Relaxed surfaces of Pr2N (P-3m1)

Miller indices refer to the conventional cell with roughly a = 3.7 Å, c = 6.3 Å. A slab's termination, or an adsorbate's site, needn't be the most stable one. Unless it was free, the lattice is the bulk crystal's, which may come from another functional.

A (0001) slab (2 N and 4 Pr atoms), relaxed in r2SCAN with the first 2 atoms held:
6
Lattice="3.7255 0 0 -1.8627 3.2264 0 0 0 24.6993" pbc="T T F"
Pr 0 2.151 10.565
Pr 1.863 1.075 14.134
Pr 1.863 1.075 7.785
N 0 0 9.237
N 0 0 15.462
Pr 0 2.151 16.914

A (01-13) slab (12 N and 24 Pr atoms), relaxed in r2SCAN with the first 16 atoms held:
36
Lattice="3.7255 0 0 0 23.157 0 0 0 29.1021" pbc="T T F"
Pr 1.863 3.731 12.469
Pr 0 15.309 12.469
Pr 0 9.755 13.092
Pr 1.863 21.333 13.092
N 1.863 8.091 13.666
N 0 19.67 13.666
Pr 0 6.428 14.24
Pr 1.863 18.007 14.24
Pr 0 0.873 14.862
Pr 1.863 12.452 14.862
N 0 10.788 15.436
N 1.863 22.367 15.436
Pr 1.863 9.125 16.01
Pr 0 20.704 16.01
Pr 1.863 3.57 16.633
Pr 0 15.149 16.633
Pr 1.863 1.633 8.003
N 0 23.118 8.626
Pr 1.863 21.585 9.034
Pr 0 4.328 9.547
N 1.863 2.689 10.186
Pr 0 1.037 10.898
Pr 1.863 7.021 11.31
Pr 0 18.574 11.389
N 0 5.423 11.906
N 1.863 16.848 12.034
N 1.863 13.61 17.068
N 0 1.878 17.196
Pr 0 11.884 17.713
Pr 1.863 0.281 17.792
Pr 0 6.264 18.205
N 1.863 4.612 18.916
Pr 0 2.973 19.555
Pr 1.863 8.873 20.068
N 0 7.34 20.476
Pr 1.863 5.668 21.099

A (01-12) slab (10 N and 20 Pr atoms), relaxed in r2SCAN with the first 12 atoms held:
30
Lattice="3.7255 0 0 0 18.1123 0 0 0 27.3541" pbc="T T F"
Pr 1.863 6.341 12.308
Pr 1.863 15.397 12.308
N 0 4.598 12.545
N 0 13.654 12.545
Pr 1.863 2.854 12.783
Pr 1.863 11.911 12.783
Pr 0 8.64 14.571
Pr 0 17.696 14.571
N 1.863 6.897 14.809
N 1.863 15.953 14.809
Pr 0 5.153 15.047
Pr 0 14.209 15.047
Pr 1.863 1.702 7.954
N 0 18.072 8.245
Pr 1.863 16.473 8.375
Pr 0 4.052 10.049
Pr 0 13.101 10.098
N 1.863 2.333 10.294
N 1.863 11.273 10.358
Pr 0 9.714 10.456
Pr 0 0.544 10.682
Pr 1.863 1.894 16.672
Pr 1.863 10.836 16.898
N 0 9.277 16.996
N 0 0.105 17.06
Pr 1.863 7.45 17.256
Pr 1.863 16.498 17.305
Pr 0 4.078 18.979
N 1.863 2.479 19.109
Pr 0 0.736 19.4

A (10-13) slab (12 N and 24 Pr atoms, net moment 0.6 μB), relaxed in r2SCAN with the first 18 atoms held:
36
Lattice="3.7255 0 0 0 23.157 0 0 0 29.7086" pbc="T T F"
Pr 0 4.412 13.108
N 0 6.974 13.092
Pr 0 9.537 13.076
Pr 1.863 15.991 13.108
N 1.863 18.553 13.092
Pr 1.863 21.115 13.076
Pr 1.863 6.839 14.846
Pr 0 18.418 14.846
Pr 1.863 1.715 14.879
N 1.863 4.277 14.862
Pr 0 13.293 14.879
N 0 15.856 14.862
N 0 1.58 16.633
Pr 0 4.142 16.617
Pr 1.863 10.596 16.649
N 1.863 13.159 16.633
Pr 1.863 15.721 16.617
Pr 0 22.175 16.649
Pr 0 0.663 7.782
N 0 2.838 8.028
Pr 1.863 3.337 9.226
N 1.863 0.627 9.466
Pr 1.863 21.229 9.594
Pr 0 0.588 11.251
N 0 21.232 11.332
Pr 1.863 7.06 11.376
Pr 0 18.662 11.353
N 1.863 9.195 11.818
Pr 0 13.062 18.296
Pr 1.863 19.512 18.309
Pr 1.863 1.463 18.37
N 1.863 22.08 18.366
Pr 0 16.833 20.005
N 0 19.352 20.068
Pr 0 21.86 20.144
Pr 1.863 19.25 21.721
